Relaxed structures from a DFT study of the reaction O-H* + O-HfCl3* → (O)2HfCl2* + HCl (later ligand exchange; following O-H* + HfCl4 → O-HfCl3* + HCl; the grafted Hf is bonded to two O and one OH of the surface; one surface proton has also moved) on hydroxylated monoclinic HfO2(001), with 7.6 bridging OH per nm²

They can include metastable forms and reference structures, such as a clean host or a free molecule. Learned potentials proposed many of the starting structures, and made any amorphous part.

A slab (Cl3H15Hf33O72), relaxed in r2SCAN+rVV10 with the first 36 atoms held:
123
Lattice="10.179 0 0 0 10.3684 0 0 0 27.5" pbc="T T F"
H 3.292 1.962 6
H 8.381 1.962 6.001
H 3.289 7.146 6
H 8.379 7.145 6
O 3.831 1.323 6.473
O 8.92 1.323 6.473
O 3.829 6.508 6.472
O 8.919 6.507 6.472
H 0.565 0.193 6.641
H 5.654 0.192 6.641
H 0.564 5.377 6.64
H 5.653 5.374 6.643
O 4.339 3.886 6.775
O 9.429 3.885 6.775
O 4.34 9.069 6.774
O 9.429 9.069 6.774
O 1.188 0.791 7.1
O 6.277 0.791 7.099
O 1.187 5.975 7.099
O 6.276 5.973 7.1
Hf 2.993 4.966 7.691
Hf 8.083 4.966 7.691
Hf 2.994 10.15 7.691
Hf 8.083 10.15 7.691
Hf 5.069 2.405 7.925
Hf 10.159 2.406 7.924
Hf 5.069 7.59 7.924
Hf 10.158 7.59 7.924
O 1.733 3.438 8.218
O 6.823 3.437 8.218
O 1.733 8.621 8.218
O 6.823 8.621 8.218
O 3.591 1.225 9.029
O 8.681 1.225 9.029
O 3.591 6.409 9.028
O 8.681 6.409 9.028
O 4.035 3.885 9.307
O 9.123 3.885 9.307
O 4.033 9.071 9.317
O 9.124 9.072 9.319
O 0.814 1.644 9.841
O 5.904 1.64 9.833
O 0.815 6.833 9.829
O 5.907 6.828 9.831
Hf 2.465 2.772 10.202
Hf 7.551 2.771 10.196
Hf 2.456 7.964 10.204
Hf 7.552 7.957 10.207
Hf 4.7 5.401 10.646
Hf 9.789 5.402 10.646
Hf 4.702 0.217 10.659
Hf 9.796 0.213 10.664
O 1.301 4.262 10.933
O 6.382 4.255 10.941
O 6.391 9.446 10.95
O 1.306 9.452 10.958
O 3.13 1.328 11.613
O 8.221 1.33 11.603
O 3.128 6.516 11.589
O 8.221 6.511 11.593
O 3.625 3.837 11.866
O 8.705 3.844 11.863
O 3.621 9.03 11.893
O 8.714 9.028 11.897
O 5.459 0.903 12.528
O 0.369 6.088 12.508
O 5.444 6.087 12.522
O 0.364 0.9 12.55
Hf 2.067 4.964 12.803
Hf 7.137 4.952 12.811
Hf 7.144 10.126 12.833
Hf 2.07 10.143 12.852
Hf 9.35 2.399 13.249
Hf 4.281 2.388 13.275
Hf 4.272 7.577 13.267
Hf 9.395 7.565 13.278
O 0.844 3.518 13.605
O 5.949 3.498 13.634
O 0.895 8.675 13.613
O 5.962 8.671 13.611
O 2.722 1.297 14.221
O 7.801 1.269 14.186
O 2.725 6.463 14.159
O 7.797 6.451 14.156
O 8.25 3.938 14.421
O 3.16 3.962 14.408
O 8.273 9.1 14.479
O 3.209 9.158 14.487
O 5.024 1.725 15.234
O 10.063 1.777 15.229
O 5.01 6.9 15.233
O 10.116 6.888 15.217
Hf 6.772 2.738 15.509
Hf 1.634 2.797 15.467
Hf 6.709 7.941 15.526
Hf 1.652 8.005 15.589
Hf 8.991 0.14 15.759
Hf 3.734 5.4 15.781
Hf 8.839 5.401 15.771
Hf 3.831 0.181 15.887
O 0.453 9.524 16.242
O 0.486 4.415 16.319
O 5.592 4.39 16.285
O 5.619 9.553 16.302
O 2.133 1.188 16.722
H 1.123 5.075 16.683
O 2.37 6.44 16.712
O 7.564 6.544 16.713
H 1.476 0.448 16.791
O 7.495 1.176 16.773
O 2.972 3.697 16.848
H 6.19 4.949 16.814
O 8.019 3.78 16.927
O 2.955 9.025 17.029
O 8.034 9.058 17.133
H 8.481 8.315 17.558
H 3.15 3.348 17.725
H 8.371 3.308 17.685
H 3.417 8.493 17.687
Hf 6.55 10.242 18.084
Cl 4.608 1.307 18.351
Cl 5.631 8.248 19.106
Cl 7.946 0.573 19.876

A slab (Cl2H14Hf33O72), relaxed in r2SCAN+rVV10 with the first 36 atoms held:
121
Lattice="10.179 0 0 0 10.3684 0 0 0 27.5" pbc="T T F"
H 3.292 1.962 6
H 8.381 1.962 6.001
H 3.289 7.146 6
H 8.379 7.145 6
O 3.831 1.323 6.473
O 8.92 1.323 6.473
O 3.829 6.508 6.472
O 8.919 6.507 6.472
H 0.565 0.193 6.641
H 5.654 0.192 6.641
H 0.564 5.377 6.64
H 5.653 5.374 6.643
O 4.339 3.886 6.775
O 9.429 3.885 6.775
O 4.34 9.069 6.774
O 9.429 9.069 6.774
O 1.188 0.791 7.1
O 6.277 0.791 7.099
O 1.187 5.975 7.099
O 6.276 5.973 7.1
Hf 2.993 4.966 7.691
Hf 8.083 4.966 7.691
Hf 2.994 10.15 7.691
Hf 8.083 10.15 7.691
Hf 5.069 2.405 7.925
Hf 10.159 2.406 7.924
Hf 5.069 7.59 7.924
Hf 10.158 7.59 7.924
O 1.733 3.438 8.218
O 6.823 3.437 8.218
O 1.733 8.621 8.218
O 6.823 8.621 8.218
O 3.591 1.225 9.029
O 8.681 1.225 9.029
O 3.591 6.409 9.028
O 8.681 6.409 9.028
O 4.036 3.886 9.306
O 9.121 3.883 9.307
O 4.032 9.071 9.318
O 9.126 9.075 9.309
O 5.907 1.632 9.828
O 0.811 1.652 9.848
O 0.81 6.839 9.837
O 5.911 6.82 9.824
Hf 2.469 2.771 10.203
Hf 7.549 2.769 10.199
Hf 2.457 7.965 10.209
Hf 7.554 7.957 10.198
Hf 4.698 5.406 10.646
Hf 9.791 5.394 10.644
Hf 4.696 0.218 10.662
Hf 9.798 0.212 10.663
O 1.31 4.265 10.923
O 1.317 9.469 10.948
O 6.374 4.247 10.95
O 6.375 9.431 10.957
O 3.122 1.327 11.624
O 8.22 1.328 11.608
O 3.128 6.513 11.589
O 8.22 6.506 11.586
O 3.632 3.829 11.867
O 8.699 3.84 11.866
O 3.624 9.034 11.902
O 8.711 9.02 11.857
O 5.465 0.927 12.515
O 0.361 6.06 12.509
O 5.457 6.113 12.512
O 0.346 0.88 12.574
Hf 2.072 4.963 12.796
Hf 7.135 4.958 12.807
Hf 7.145 10.134 12.817
Hf 2.069 10.14 12.859
Hf 9.396 7.565 13.244
Hf 4.275 2.381 13.286
Hf 9.344 2.396 13.267
Hf 4.286 7.588 13.29
O 0.842 3.512 13.593
O 0.924 8.627 13.556
O 5.927 3.519 13.659
O 5.938 8.736 13.663
O 7.797 6.469 14.145
O 2.718 1.299 14.244
O 7.774 1.266 14.211
O 2.721 6.466 14.154
O 3.152 3.963 14.4
O 8.239 3.957 14.42
O 8.305 9.099 14.387
O 3.202 9.163 14.508
O 5.017 6.897 15.221
O 10.093 6.912 15.217
O 5.054 1.667 15.258
O 10.024 1.827 15.251
Hf 1.606 2.816 15.469
Hf 6.761 2.788 15.514
Hf 6.764 7.95 15.529
Hf 1.643 7.992 15.557
Hf 8.977 0.093 15.73
Hf 3.742 5.401 15.767
Hf 8.818 5.426 15.775
Hf 3.761 0.196 15.932
O 0.492 9.586 16.116
O 0.476 4.435 16.323
O 5.586 4.398 16.307
O 5.454 9.403 16.468
H 1.418 0.464 16.733
O 2.086 1.207 16.737
H 6.202 5.034 16.734
H 1.112 5.083 16.706
O 2.399 6.457 16.71
O 7.436 6.463 16.686
O 2.966 3.702 16.846
O 7.571 1.305 16.862
O 7.939 9.114 16.934
O 8.02 3.829 16.951
O 2.828 9.04 17.07
H 8.574 3.229 17.453
H 3.329 8.399 17.58
H 3.25 3.277 17.66
Hf 6.629 10.259 17.858
Cl 4.593 1.256 18.347
Cl 7.104 9.699 20.101

A slab (Cl2H14Hf33O72), relaxed in r2SCAN+rVV10 with the first 36 atoms held:
121
Lattice="10.179 0 0 0 10.3684 0 0 0 27.5" pbc="T T F"
H 3.292 1.962 6
H 8.381 1.962 6.001
H 3.289 7.146 6
H 8.379 7.145 6
O 3.831 1.323 6.473
O 8.92 1.323 6.473
O 3.829 6.508 6.472
O 8.919 6.507 6.472
H 0.565 0.193 6.641
H 5.654 0.192 6.641
H 0.564 5.377 6.64
H 5.653 5.374 6.643
O 4.339 3.886 6.775
O 9.429 3.885 6.775
O 4.34 9.069 6.774
O 9.429 9.069 6.774
O 1.188 0.791 7.1
O 6.277 0.791 7.099
O 1.187 5.975 7.099
O 6.276 5.973 7.1
Hf 2.993 4.966 7.691
Hf 8.083 4.966 7.691
Hf 2.994 10.15 7.691
Hf 8.083 10.15 7.691
Hf 5.069 2.405 7.925
Hf 10.159 2.406 7.924
Hf 5.069 7.59 7.924
Hf 10.158 7.59 7.924
O 1.733 3.438 8.218
O 6.823 3.437 8.218
O 1.733 8.621 8.218
O 6.823 8.621 8.218
O 3.591 1.225 9.029
O 8.681 1.225 9.029
O 3.591 6.409 9.028
O 8.681 6.409 9.028
O 4.037 3.886 9.306
O 9.121 3.883 9.307
O 4.032 9.071 9.318
O 9.126 9.075 9.309
O 5.907 1.632 9.829
O 0.811 1.651 9.847
O 0.81 6.839 9.836
O 5.911 6.82 9.823
Hf 2.468 2.771 10.202
Hf 7.549 2.769 10.199
Hf 2.457 7.965 10.209
Hf 7.554 7.957 10.198
Hf 4.698 5.406 10.646
Hf 9.792 5.395 10.644
Hf 4.696 0.218 10.662
Hf 9.798 0.212 10.663
O 1.31 4.264 10.924
O 1.316 9.469 10.948
O 6.374 4.247 10.95
O 6.375 9.431 10.958
O 3.122 1.327 11.624
O 8.22 1.328 11.608
O 3.129 6.513 11.589
O 8.22 6.506 11.586
O 3.632 3.829 11.867
O 8.7 3.84 11.866
O 3.624 9.034 11.902
O 8.711 9.02 11.857
O 5.465 0.927 12.515
O 0.361 6.06 12.509
O 5.457 6.113 12.511
O 0.347 0.881 12.573
Hf 2.072 4.963 12.796
Hf 7.135 4.958 12.807
Hf 7.144 10.134 12.817
Hf 2.069 10.14 12.858
Hf 9.396 7.565 13.244
Hf 4.274 2.381 13.286
Hf 9.346 2.396 13.267
Hf 4.285 7.587 13.29
O 0.842 3.513 13.594
O 0.923 8.628 13.557
O 5.927 3.519 13.66
O 5.937 8.735 13.663
O 7.797 6.469 14.145
O 2.718 1.299 14.242
O 7.774 1.267 14.212
O 2.721 6.466 14.154
O 3.152 3.962 14.4
O 8.239 3.957 14.42
O 8.304 9.099 14.387
O 3.201 9.162 14.507
O 5.017 6.895 15.222
O 10.092 6.912 15.217
O 5.052 1.669 15.259
O 10.026 1.827 15.251
Hf 1.607 2.819 15.472
Hf 6.762 2.788 15.513
Hf 6.764 7.949 15.529
Hf 1.641 7.993 15.558
Hf 8.977 0.094 15.73
Hf 3.738 5.402 15.769
Hf 8.817 5.427 15.775
Hf 3.761 0.194 15.928
O 0.492 9.588 16.117
O 0.475 4.435 16.324
O 5.579 4.393 16.31
O 5.454 9.404 16.468
H 1.422 0.468 16.736
O 2.091 1.209 16.736
H 6.195 5.024 16.742
H 1.109 5.076 16.721
O 2.397 6.462 16.709
O 7.436 6.464 16.686
O 7.572 1.306 16.861
O 2.955 3.714 16.862
O 8.016 3.829 16.95
O 7.939 9.115 16.934
O 2.828 9.043 17.071
H 8.561 3.227 17.459
H 3.326 3.233 17.608
H 3.329 8.398 17.577
Hf 6.629 10.259 17.857
Cl 4.596 1.266 18.346
Cl 7.101 9.7 20.101

A slab (Cl2H14Hf33O72), relaxed in r2SCAN+rVV10 with the first 36 atoms held:
121
Lattice="10.179 0 0 0 10.3684 0 0 0 27.5" pbc="T T F"
H 3.292 1.962 6
H 8.381 1.962 6.001
H 3.289 7.146 6
H 8.379 7.145 6
O 3.831 1.323 6.473
O 8.92 1.324 6.473
O 3.829 6.508 6.472
O 8.919 6.507 6.472
H 0.565 0.193 6.641
H 5.654 0.192 6.641
H 0.564 5.377 6.64
H 5.653 5.374 6.643
O 4.339 3.886 6.775
O 9.429 3.885 6.775
O 4.34 9.07 6.774
O 9.429 9.07 6.774
O 1.188 0.791 7.1
O 6.277 0.791 7.099
O 1.187 5.975 7.099
O 6.276 5.973 7.1
Hf 2.993 4.966 7.691
Hf 8.083 4.966 7.691
Hf 2.994 10.15 7.691
Hf 8.083 10.15 7.691
Hf 5.069 2.406 7.925
Hf 10.158 2.406 7.924
Hf 5.069 7.59 7.924
Hf 10.158 7.59 7.924
O 1.733 3.438 8.218
O 6.823 3.437 8.218
O 1.733 8.621 8.218
O 6.823 8.621 8.218
O 3.591 1.225 9.029
O 8.681 1.225 9.029
O 3.592 6.409 9.028
O 8.681 6.409 9.028
O 4.037 3.886 9.306
O 9.121 3.883 9.307
O 4.033 9.071 9.318
O 9.127 9.075 9.309
O 5.907 1.633 9.828
O 0.811 1.652 9.848
O 0.81 6.839 9.837
O 5.911 6.82 9.823
Hf 2.469 2.771 10.202
Hf 7.549 2.769 10.199
Hf 2.457 7.965 10.209
Hf 7.554 7.957 10.198
Hf 4.698 5.406 10.646
Hf 9.792 5.394 10.643
Hf 4.696 0.218 10.662
Hf 9.799 0.212 10.662
O 1.31 4.265 10.923
O 1.317 9.469 10.947
O 6.375 4.247 10.95
O 6.375 9.432 10.957
O 3.122 1.327 11.624
O 8.22 1.328 11.608
O 3.129 6.513 11.589
O 8.22 6.505 11.586
O 3.633 3.829 11.868
O 8.699 3.84 11.865
O 3.624 9.035 11.902
O 8.711 9.02 11.857
O 5.466 0.927 12.514
O 0.361 6.059 12.51
O 5.457 6.113 12.512
O 0.347 0.88 12.574
Hf 2.072 4.963 12.795
Hf 7.135 4.958 12.807
Hf 7.145 10.135 12.816
Hf 2.07 10.14 12.859
Hf 9.397 7.564 13.244
Hf 4.275 2.381 13.287
Hf 9.345 2.396 13.266
Hf 4.286 7.588 13.29
O 0.842 3.511 13.592
O 0.925 8.626 13.556
O 5.927 3.519 13.659
O 5.938 8.735 13.662
O 7.798 6.469 14.145
O 2.718 1.3 14.244
O 7.774 1.267 14.211
O 2.722 6.466 14.154
O 3.152 3.962 14.4
O 8.239 3.957 14.419
O 8.305 9.099 14.386
O 3.202 9.163 14.508
O 5.018 6.897 15.221
O 10.094 6.911 15.217
O 5.054 1.667 15.259
O 10.025 1.827 15.25
Hf 1.606 2.815 15.468
Hf 6.762 2.788 15.514
Hf 6.765 7.95 15.529
Hf 1.643 7.992 15.557
Hf 8.977 0.093 15.73
Hf 3.742 5.402 15.767
Hf 8.818 5.426 15.775
Hf 3.761 0.196 15.932
O 0.492 9.585 16.115
O 0.475 4.435 16.323
O 5.587 4.399 16.305
O 5.455 9.404 16.468
H 1.419 0.465 16.734
O 2.086 1.207 16.738
H 6.203 5.033 16.734
H 1.112 5.082 16.705
O 2.4 6.457 16.71
O 7.437 6.464 16.686
O 2.967 3.701 16.845
O 7.572 1.305 16.861
O 7.94 9.114 16.934
O 8.02 3.829 16.951
O 2.828 9.04 17.07
H 8.575 3.228 17.453
H 3.329 8.398 17.579
H 3.237 3.286 17.668
Hf 6.629 10.26 17.858
Cl 4.593 1.255 18.348
Cl 7.11 9.703 20.101

A slab (Cl2H14Hf33O72), relaxed in r2SCAN+rVV10 with the first 36 atoms held:
121
Lattice="10.179 0 0 0 10.3684 0 0 0 27.5" pbc="T T F"
H 3.292 1.962 6
H 8.381 1.962 6.001
H 3.289 7.146 6
H 8.379 7.145 6
O 3.831 1.323 6.473
O 8.92 1.323 6.473
O 3.829 6.508 6.472
O 8.919 6.507 6.472
H 0.565 0.193 6.641
H 5.654 0.192 6.641
H 0.564 5.377 6.64
H 5.653 5.374 6.643
O 4.339 3.886 6.775
O 9.429 3.885 6.775
O 4.34 9.069 6.774
O 9.429 9.069 6.774
O 1.188 0.791 7.1
O 6.277 0.791 7.099
O 1.187 5.975 7.099
O 6.276 5.973 7.1
Hf 2.993 4.966 7.691
Hf 8.083 4.966 7.691
Hf 2.994 10.15 7.691
Hf 8.083 10.15 7.691
Hf 5.069 2.405 7.925
Hf 10.159 2.406 7.924
Hf 5.069 7.59 7.924
Hf 10.158 7.59 7.924
O 1.733 3.438 8.218
O 6.823 3.437 8.218
O 1.733 8.621 8.218
O 6.823 8.621 8.218
O 3.591 1.225 9.029
O 8.681 1.225 9.029
O 3.591 6.409 9.028
O 8.681 6.409 9.028
O 4.034 3.887 9.312
O 9.122 3.881 9.309
O 4.03 9.07 9.333
O 9.126 9.071 9.315
O 0.816 1.644 9.829
O 5.904 1.642 9.835
O 0.819 6.829 9.823
O 5.907 6.829 9.828
Hf 2.465 2.769 10.198
Hf 7.552 2.769 10.203
Hf 2.453 7.962 10.212
Hf 7.545 7.967 10.201
Hf 4.697 5.411 10.648
Hf 9.795 5.396 10.641
Hf 4.702 0.222 10.667
Hf 9.801 0.217 10.656
O 1.303 4.252 10.938
O 6.38 4.254 10.945
O 1.322 9.466 10.946
O 6.389 9.455 10.95
O 3.136 1.339 11.605
O 8.231 1.331 11.602
O 3.138 6.529 11.596
O 8.22 6.513 11.587
O 3.627 3.847 11.884
O 8.708 3.846 11.879
O 8.704 9.034 11.881
O 3.627 9.051 11.953
O 0.381 0.912 12.528
O 5.466 0.918 12.536
O 0.38 6.094 12.483
O 5.454 6.095 12.515
Hf 2.058 4.942 12.823
Hf 7.131 4.935 12.815
Hf 7.155 10.153 12.838
Hf 2.067 10.149 12.863
Hf 9.353 7.544 13.22
Hf 4.276 2.408 13.268
Hf 9.384 2.395 13.272
Hf 4.293 7.571 13.293
O 0.856 8.678 13.549
O 0.847 3.539 13.636
O 5.969 3.481 13.637
O 5.978 8.687 13.604
O 2.742 1.292 14.176
O 7.829 1.272 14.193
O 2.715 6.436 14.158
O 7.788 6.434 14.151
O 3.187 3.944 14.469
O 8.268 3.925 14.453
O 8.316 9.098 14.484
O 3.148 9.116 14.64
O 10.102 6.822 15.125
O 10.133 1.733 15.222
O 5.061 6.886 15.193
O 5.05 1.718 15.272
Hf 6.796 2.75 15.518
Hf 1.529 7.967 15.483
Hf 6.754 7.956 15.511
Hf 1.694 2.794 15.559
Hf 9.074 0.11 15.793
Hf 8.826 5.39 15.787
Hf 3.709 5.494 15.813
Hf 3.803 0.286 15.881
O 5.538 4.401 16.243
O 0.502 9.431 16.316
O 5.614 9.486 16.27
O 0.469 4.401 16.358
O 7.56 1.178 16.74
O 2.41 1.386 16.718
O 7.582 6.564 16.728
O 2.56 6.818 16.728
H 6.138 4.966 16.759
O 7.991 3.798 16.932
O 2.865 3.998 17.049
H 1.016 4.79 17.058
O 7.971 9.128 17.158
H 3.424 3.419 17.58
H 8.371 8.438 17.7
Hf 6.348 0.062 17.937
H 7.799 3.637 17.863
O 4.247 0.056 17.959
H 3.733 0.643 18.525
Cl 5.911 2.304 18.914
Cl 6.807 9.256 19.939
